Relaxed structures: In0.8125Ga0.1875As/In0.3125Al0.6875As0.8125Sb0.1875 on InAs(001)

Each layer is strained to the substrate's lattice, and an alloy is one quasirandom cell.

Bulk In0.3125Al0.6875As0.8125Sb0.1875, strained in its (001) plane (11 Al, 13 As, 5 In and 3 Sb atoms), relaxed in r2SCAN+rVV10:
32
Lattice="8.6069 0 0 0 8.6069 0 0 0 11.3302" pbc="T T T"
In 0.034 4.313 0.684
In 0.031 8.598 0.681
Al 4.274 0.001 0.89
In 4.273 4.293 0.868
As 6.509 4.419 2.244
As 6.412 8.491 2.165
As 2.189 8.601 2.273
As 2.094 4.311 2.352
Al 2.048 2.14 3.567
In 6.549 2.135 3.572
Al 6.47 6.47 3.634
Al 2.136 6.468 3.652
As 4.306 6.456 5
As 8.605 6.47 4.988
As 0.108 2.14 5.059
Sb 4.206 2.155 5.059
Al 0.028 4.314 6.326
Al 0.027 8.597 6.329
Al 4.283 4.408 6.441
Al 4.28 8.506 6.436
As 6.497 0.078 7.625
As 6.492 4.228 7.643
As 2.117 4.329 7.744
As 2.107 8.581 7.727
Al 6.544 2.141 9.036
Al 2.068 2.14 9.057
Al 2.051 6.465 9.059
In 6.537 6.465 9.081
As 8.605 2.153 10.443
Sb 4.311 2.061 10.54
As 0.109 6.454 10.511
Sb 4.195 6.541 10.597

A superlattice of the two layers (15 Al, 44 As, 5 Ga, 28 In and 4 Sb atoms), relaxed in r2SCAN:
96
Lattice="8.6069 0 0 0 8.6069 0 0 0 34.7475" pbc="T T T"
In 8.602 4.372 0.702
Ga 4.32 4.454 0.786
In 4.323 8.46 0.804
In 8.602 8.543 0.8
As 2.238 4.369 2.134
As 6.381 4.441 2.2
As 6.449 8.483 2.348
As 2.167 8.571 2.285
In 2.202 2.209 3.662
In 6.417 2.199 3.665
Ga 6.437 6.417 3.727
In 2.169 6.419 3.766
As 0.006 2.162 5.12
As 8.499 6.441 5.114
As 4.309 2.255 5.244
As 4.409 6.358 5.195
Ga 4.33 4.316 6.626
In 8.59 4.303 6.632
In 4.326 8.598 6.639
In 8.585 8.603 6.638
As 2.257 4.313 8.015
As 6.356 4.297 8.05
As 2.162 8.606 8.143
As 6.446 0.008 8.181
In 2.194 2.202 9.621
In 6.416 2.2 9.632
In 2.191 6.413 9.611
In 6.414 6.408 9.621
As 8.598 2.186 11.099
As 0 6.42 11.075
As 4.315 2.26 11.213
As 4.3 6.349 11.192
Ga 4.312 4.314 12.622
In 4.318 8.599 12.594
In 8.575 8.594 12.563
In 8.58 4.316 12.65
As 2.139 0.022 14.037
As 2.264 4.285 14.014
As 6.325 4.388 14.103
As 6.449 8.521 14.132
In 2.201 6.458 15.492
Ga 6.389 6.458 15.518
In 2.194 2.152 15.572
In 6.405 2.15 15.569
As 8.513 6.432 16.814
As 8.601 2.17 17.025
As 4.377 6.558 17.005
As 4.302 2.045 17.163
In 8.594 4.383 18.447
In 8.595 8.525 18.408
In 4.299 4.35 18.496
Al 4.304 8.557 18.495
As 2.218 8.547 19.899
As 6.375 8.471 19.873
As 2.125 4.35 20
As 6.466 4.43 19.976
Al 2.066 2.129 21.172
In 6.524 2.124 21.257
Al 2.157 6.469 21.338
Al 6.443 6.474 21.351
As 0.125 2.137 22.684
Sb 4.181 2.149 22.734
As 0.003 6.469 22.656
As 4.297 6.457 22.715
Al 0.036 4.306 23.979
Al 0.034 8.602 23.982
Al 4.276 4.399 24.124
Al 4.274 8.511 24.123
As 6.505 0.08 25.286
As 6.5 4.222 25.306
As 2.108 4.325 25.417
As 2.099 8.583 25.398
Al 2.063 2.137 26.721
Al 6.552 2.138 26.697
Al 2.045 6.466 26.724
In 6.543 6.465 26.75
As 0.001 2.143 28.107
Sb 4.312 2.058 28.185
As 0.115 6.461 28.19
Sb 4.191 6.539 28.26
In 0.045 0 29.699
In 0.046 4.301 29.668
Al 4.274 0.01 29.872
In 4.266 4.28 29.853
As 6.515 4.407 31.204
As 6.399 8.498 31.15
As 2.218 0.014 31.293
As 2.093 4.284 31.349
Al 2.071 2.144 32.63
In 6.545 2.14 32.557
Al 2.156 6.453 32.616
Al 6.457 6.455 32.582
As 4.315 6.365 33.936
As 8.601 6.495 33.875
As 0.08 2.119 34.06
Sb 4.254 2.241 34.118
